Relaxed surfaces of CuLiN4Ni2Sr4 (Fmmm)

Miller indices refer to the conventional cell with roughly a = 7.7 Å, b = 7.2 Å, c = 15.0 Å. A slab's termination, or an adsorbate's site, needn't be the most stable one. Unless it was free, the lattice is the bulk crystal's, which may come from another functional.

A (101) slab (6 Cu, 6 Li, 24 N, 12 Ni and 24 Sr atoms), relaxed in r2SCAN:
72
Lattice="7.1256 0 0 0 16.8088 0 0 0 25.6994" pbc="T T F"
Li 3.563 0.246 7.727
Cu 0 16.697 7.772
Sr 1.791 14.362 8.521
Sr 5.335 14.362 8.521
Sr 1.769 6.03 8.674
Sr 5.356 6.03 8.674
Ni 3.563 11.861 9.345
N 3.563 16.007 9.302
Ni 3.563 3.439 9.393
Ni 0 3.471 9.421
N 1.783 3.465 9.413
N 5.343 3.465 9.413
Ni 0 11.879 9.365
N 1.781 11.855 9.353
N 5.345 11.855 9.353
N 0 15.915 9.438
N 0 7.399 9.647
N 3.563 7.438 9.617
Sr 1.769 9.191 10.135
Sr 5.357 9.191 10.135
Sr 1.773 0.886 10.214
Sr 5.352 0.886 10.214
Cu 3.563 15.105 10.993
Li 0 15.017 11.131
Cu 3.563 6.605 11.254
Li 0 6.59 11.356
Sr 1.777 12.489 11.942
Sr 5.349 12.489 11.942
Sr 1.784 4.104 12.041
Sr 5.342 4.104 12.041
N 3.563 14.232 12.627
Ni 0 1.515 12.845
N 1.781 1.534 12.85
N 5.344 1.534 12.85
Ni 0 9.918 12.845
N 1.781 9.938 12.85
N 5.344 9.938 12.85
N 0 14.141 12.792
Ni 3.563 1.553 12.855
N 3.563 5.735 12.907
Ni 3.563 9.958 12.854
N 0 5.645 13.072
Sr 1.779 15.773 13.658
Sr 5.347 15.773 13.658
Sr 1.786 7.388 13.757
Sr 5.34 7.388 13.757
Li 3.563 13.286 14.344
Cu 0 13.272 14.445
Li 3.563 4.86 14.568
Cu 0 4.771 14.706
Sr 1.79 2.182 15.485
Sr 5.336 2.182 15.485
Sr 1.794 10.686 15.565
Sr 5.332 10.686 15.565
N 0 12.438 16.082
N 3.563 12.478 16.052
N 3.563 3.961 16.261
N 1.782 8.022 16.346
Ni 3.563 7.997 16.334
N 5.344 8.022 16.346
Ni 0 16.437 16.307
N 1.78 16.411 16.286
Ni 3.563 16.405 16.278
N 5.346 16.411 16.286
N 0 3.869 16.398
Ni 0 8.015 16.355
Sr 1.793 13.846 17.025
Sr 5.332 13.846 17.025
Sr 1.772 5.515 17.178
Sr 5.354 5.515 17.178
Cu 3.563 3.18 17.928
Li 0 2.822 17.972

A (101) slab (3 Cu, 3 Li, 12 N, 6 Ni and 12 Sr atoms), relaxed in r2SCAN with the first 12 atoms held:
36
Lattice="7.1256 0 0 0 8.4044 0 0 0 24.8392" pbc="T T F"
Li 0 6.625 11.133
Cu 3.563 6.625 11.133
Sr 1.781 4.083 11.993
Sr 5.344 4.083 11.993
Ni 0 1.512 12.838
N 1.781 1.534 12.85
N 5.344 1.534 12.85
N 3.563 5.757 12.81
Ni 3.563 1.556 12.861
N 0 5.715 12.89
Sr 1.781 7.389 13.706
Sr 5.344 7.389 13.706
Li 3.563 0.156 7.812
Cu 0 8.24 7.783
Sr 1.794 5.886 8.561
Sr 5.331 5.886 8.561
Ni 0 3.405 9.4
N 1.783 3.383 9.39
Ni 3.563 3.362 9.37
N 5.343 3.383 9.39
N 0 7.458 9.441
N 3.563 7.501 9.416
Sr 1.773 0.833 10.252
Sr 5.353 0.833 10.252
Cu 0 4.824 14.517
Li 3.563 4.831 14.472
Sr 1.793 2.213 15.615
Sr 5.333 2.213 15.615
N 0 3.955 16.139
N 3.563 3.972 16.157
Ni 0 7.937 16.338
N 1.782 7.934 16.331
Ni 3.563 7.92 16.326
N 5.344 7.934 16.331
Sr 1.79 5.369 17.077
Sr 5.335 5.369 17.077

A (100) slab (3 Cu, 3 Li, 12 N, 6 Ni and 12 Sr atoms), relaxed in r2SCAN:
36
Lattice="7.1256 0 0 -3.5628 7.4621 0 0 0 27" pbc="T T F"
Sr 2.082 2.146 7.611
Sr -1.481 5.316 7.611
N 1.92 0 8.459
Ni 0.135 3.692 9.543
Ni 3.698 3.77 9.543
N -1.648 3.732 9.578
N 1.915 3.73 9.578
Li 0.408 0 9.684
Cu 3.135 0 9.822
Sr 5.39 1.817 11.45
Sr 1.827 5.645 11.45
N 0.065 0 11.625
N 3.647 0 11.616
Sr 1.82 1.882 11.596
Sr -1.743 5.58 11.596
Cu 0.014 0 13.5
Li 3.704 0 13.5
N -1.735 3.682 13.5
Ni 0.046 3.747 13.5
Ni 3.609 3.715 13.5
N 1.828 3.78 13.5
N 0.065 0 15.375
N 3.647 0 15.384
Sr 1.82 1.882 15.404
Sr -1.743 5.58 15.404
Sr 5.39 1.817 15.55
Sr 1.827 5.645 15.55
Cu 3.135 0 17.178
Li 0.408 0 17.316
N -1.648 3.732 17.422
N 1.915 3.73 17.422
Ni 0.135 3.692 17.457
Ni 3.698 3.77 17.457
N 1.92 0 18.541
Sr 2.082 2.146 19.389
Sr -1.481 5.316 19.389

A (102) slab (4 Cu, 4 Li, 16 N, 8 Ni and 16 Sr atoms), relaxed in r2SCAN:
48
Lattice="7.1256 0 0 -3.5628 10.7465 0 0 0 26.0771" pbc="T T F"
N 0 1.415 8.282
Sr 1.693 2.966 8.895
Sr 5.433 2.966 8.895
Sr -1.806 8.214 9.034
Sr 1.806 8.214 9.034
N -1.783 5.608 9.068
Ni 0 5.598 9.065
N 1.783 5.608 9.068
Ni 3.563 5.61 9.077
Cu 3.563 10.719 9.25
Li 3.563 0.112 9.343
N 0 9.343 10.378
N 3.563 9.229 10.471
Ni 3.563 2.521 11.472
Ni 0 2.606 11.603
N 1.78 2.586 11.565
N 5.345 2.586 11.565
Sr 1.778 5.288 11.706
Sr 5.348 5.288 11.706
Li 3.563 7.832 11.719
Cu 0 7.966 11.654
Sr -1.808 10.63 11.772
Sr 1.808 10.63 11.772
N 0 6.658 12.967
N 3.563 6.488 13.11
Sr 1.755 2.515 14.305
Sr 5.371 2.515 14.305
Cu 3.563 5.18 14.423
Li 0 5.314 14.358
Sr -1.785 7.857 14.371
Sr 1.785 7.857 14.371
Ni 3.563 10.54 14.474
N -1.783 10.56 14.512
N 1.783 10.56 14.512
Ni 0 10.625 14.605
N 0 3.916 15.606
N 3.563 3.802 15.699
Li 3.563 2.287 16.734
Cu 0 2.426 16.827
Sr 1.757 4.931 17.043
Sr 5.369 4.931 17.043
N -1.78 7.538 17.009
Ni 0 7.535 17
N 1.78 7.538 17.009
Ni 3.563 7.548 17.013
Sr -1.87 10.179 17.182
Sr 1.87 10.179 17.182
N 0 0.984 17.795

A (001) slab (2 Cu, 2 Li, 8 N, 4 Ni and 8 Sr atoms), relaxed in r2SCAN with the first 10 atoms held:
24
Lattice="5.2578 0 0 -0.4294 5.2403 0 0 0 30.3242" pbc="T T F"
Li 0 0 13.301
N 3.803 1.341 13.301
Cu 2.414 2.62 13.301
N 1.026 3.9 13.301
Sr 2.629 0 15.162
Sr -0.215 2.62 15.162
Ni 0 0 17.007
N 1.207 1.31 17.032
N 3.621 3.93 17.032
Ni 2.414 2.62 17.056
Sr 2.629 0 7.95
Ni 0 0 9.594
N 1.242 1.277 9.6
Ni 2.414 2.62 9.566
N 3.586 3.964 9.6
Sr -0.215 2.62 11.339
Sr 2.629 0 11.513
Sr -0.215 2.62 18.832
Sr 2.629 0 19.055
N 3.967 1.365 20.723
N 0.861 3.876 20.723
Cu 0 0 20.798
Li 2.414 2.62 20.816
Sr -0.215 2.62 22.428
